Relaxed structures from a DFT study of gaseous Rh(acac)(C4H6); name: (acetylacetonato)(butadiene)rhodium

They can include metastable forms and fragments. An ion may have rearranged or come apart. Learned potentials proposed many of the starting structures.

The neutral form of Rh(acac)(C4H6) (9 C, 13 H, 2 O and 1 Rh atoms, singlet), relaxed in ωB97X-D3(BJ):
25
pbc="F F F"
Rh 0.085 1.152 0.048
C -1.185 -2.392 2.201
C -0.599 -1.55 1.089
O -0.584 -0.3 1.322
C -0.119 -2.184 -0.071
C 0.497 -1.537 -1.157
C 1.016 -2.366 -2.311
O 0.681 -0.285 -1.278
H -1.196 -3.463 1.96
H -2.212 -2.05 2.404
H -0.599 -2.229 3.118
H -0.201 -3.27 -0.117
H 0.548 -2.015 -3.243
H 0.82 -3.438 -2.183
H 2.1 -2.201 -2.408
C -0.067 2.651 1.525
C -0.864 2.955 0.401
C -0.231 2.962 -0.899
C 1.147 2.665 -0.968
H -0.58 2.387 2.454
H 0.936 3.071 1.653
H -1.957 2.965 0.455
H -0.863 2.979 -1.793
H 1.563 2.413 -1.948
H 1.864 3.082 -0.254

The cation of Rh(acac)(C4H6) (9 C, 13 H, 2 O and 1 Rh atoms, charge +1, doublet), relaxed in ωB97X-D3(BJ):
25
pbc="F F F"
Rh 0.01 1.081 0.011
C -1.174 -2.379 2.21
C -0.605 -1.569 1.081
O -0.645 -0.296 1.276
C -0.087 -2.201 -0.056
C 0.482 -1.556 -1.161
C 1.021 -2.352 -2.314
O 0.605 -0.281 -1.3
H -1.157 -3.455 1.998
H -2.209 -2.056 2.401
H -0.594 -2.177 3.124
H -0.12 -3.29 -0.078
H 0.513 -2.036 -3.238
H 0.887 -3.431 -2.172
H 2.092 -2.128 -2.436
C -0.126 2.639 1.571
C -0.815 3.038 0.435
C -0.176 3.046 -0.878
C 1.144 2.656 -1.043
H -0.686 2.412 2.481
H 0.95 2.805 1.697
H -1.905 3.129 0.465
H -0.827 3.145 -1.754
H 1.516 2.442 -2.048
H 1.907 2.816 -0.272

The anion of Rh(acac)(C4H6) (9 C, 13 H, 2 O and 1 Rh atoms, charge -1, doublet), relaxed in ωB97X-D3(BJ):
25
pbc="F F F"
Rh -1.136 -0.526 -0.179
C 2.945 -0.675 1.734
C 1.693 -0.114 1.063
O 0.798 -0.95 0.807
C 1.66 1.281 0.794
C 0.596 1.981 0.179
C 0.756 3.485 -0.019
O -0.494 1.509 -0.233
H 2.654 -1.177 2.67
H 3.698 0.097 1.954
H 3.389 -1.438 1.075
H 2.535 1.865 1.085
H 0.679 3.712 -1.094
H 1.712 3.87 0.366
H -0.075 4.002 0.486
C -3.137 -0.566 -0.823
C -2.755 -1.835 -0.256
C -1.6 -2.485 -0.809
C -0.947 -2.031 -1.982
H -3.208 -0.453 -1.915
H -3.913 0 -0.287
H -3.198 -2.225 0.667
H -1.164 -3.315 -0.237
H 0.005 -2.493 -2.263
H -1.491 -1.518 -2.781
